Relaxed surfaces of MgPd2Li2 (I4/mmm)

Miller indices refer to the conventional cell with roughly a = 3.0 Å, c = 15.7 Å. A slab's termination, or an adsorbate's site, needn't be the most stable one. Unless it was free, the lattice is the bulk crystal's, which may come from another functional.

A (001) slab (2 Li, 1 Mg and 2 Pd atoms), relaxed in RPBE:
5
Lattice="3.1442 0 0 0 3.1442 0 0 0 20.5256" pbc="T T F"
Li 0 0 7.151
Pd 1.572 1.572 8.607
Mg 0 0 10.263
Pd 1.572 1.572 11.919
Li 0 0 13.375

A (001) slab with H added as an adsorbate (1 H, 8 Li, 4 Mg and 8 Pd atoms), relaxed in RPBE with the first 12 atoms held:
21
Lattice="6.2883 0 0 0 6.2883 0 0 0 20.5256" pbc="T T F"
Li 0 0 5.901
Li 3.144 0 5.901
Li 0 3.144 5.901
Li 3.144 3.144 5.901
Pd 1.572 1.572 7.357
Pd 4.716 1.572 7.357
Pd 1.572 4.716 7.357
Pd 4.716 4.716 7.357
Mg 0 0 9.013
Mg 3.144 0 9.013
Mg 0 3.144 9.013
Mg 3.144 3.144 9.013
Pd 4.716 1.572 10.626
Pd 1.572 4.716 10.626
Pd 1.572 1.572 10.739
Pd 4.716 4.716 10.704
Li 0.03 0.03 12.167
Li 3.114 0.03 12.167
Li 0.03 3.114 12.167
Li 3.114 3.114 12.167
H 1.572 1.572 12.505

A (001) slab with H added as an adsorbate (1 H, 8 Li, 4 Mg and 8 Pd atoms), relaxed in RPBE with the first 12 atoms held:
21
Lattice="6.2883 0 0 0 6.2883 0 0 0 20.5256" pbc="T T F"
Li 0 0 5.901
Li 3.144 0 5.901
Li 0 3.144 5.901
Li 3.144 3.144 5.901
Pd 1.572 1.572 7.357
Pd 4.716 1.572 7.357
Pd 1.572 4.716 7.357
Pd 4.716 4.716 7.357
Mg 0 0 9.013
Mg 3.144 0 9.013
Mg 0 3.144 9.013
Mg 3.144 3.144 9.013
Pd 1.572 1.614 10.746
Pd 4.716 1.608 10.651
Pd 1.572 4.674 10.746
Pd 4.716 4.68 10.651
H 1.572 0 11.54
Li 3.277 0 12.146
Li 6.155 0 12.146
Li 3.187 3.144 12.183
Li 6.245 3.144 12.183

A (001) slab with CO added as an adsorbate (1 C, 8 Li, 4 Mg, 1 O and 8 Pd atoms), relaxed in RPBE with the first 12 atoms held:
22
Lattice="6.2883 0 0 0 6.2883 0 0 0 20.5256" pbc="T T F"
Li 0 0 5.901
Li 3.144 0 5.901
Li 0 3.144 5.901
Li 3.144 3.144 5.901
Pd 1.572 1.572 7.357
Pd 4.716 1.572 7.357
Pd 1.572 4.716 7.357
Pd 4.716 4.716 7.357
Mg 0 0 9.013
Mg 3.144 0 9.013
Mg 0 3.144 9.013
Mg 3.144 3.144 9.013
Pd 4.694 1.572 10.597
Pd 1.603 4.716 10.68
Pd 4.717 4.716 10.706
Pd 1.624 1.573 10.794
Li 6.266 0.018 12.184
Li 6.266 3.127 12.184
Li 3.237 0.003 12.293
Li 3.237 3.142 12.294
C 1.547 1.572 12.805
O 2.478 1.573 13.612

A (001) slab with CO added as an adsorbate (1 C, 8 Li, 4 Mg, 1 O and 8 Pd atoms), relaxed in RPBE with the first 12 atoms held:
22
Lattice="6.2883 0 0 0 6.2883 0 0 0 20.5256" pbc="T T F"
Li 0 0 5.901
Li 3.144 0 5.901
Li 0 3.144 5.901
Li 3.144 3.144 5.901
Pd 1.572 1.572 7.357
Pd 4.716 1.572 7.357
Pd 1.572 4.716 7.357
Pd 4.716 4.716 7.357
Mg 0 0 9.013
Mg 3.144 0 9.013
Mg 0 3.144 9.013
Mg 3.144 3.144 9.013
Pd 1.562 1.562 10.671
Pd 4.726 1.562 10.671
Pd 1.563 4.726 10.671
Pd 4.726 4.726 10.671
Li 3.144 0 12.144
Li 0 3.144 12.144
Li 3.145 3.144 12.129
Li 0 0 12.321
C 0.034 6.254 14.496
O 0.06 6.228 15.645
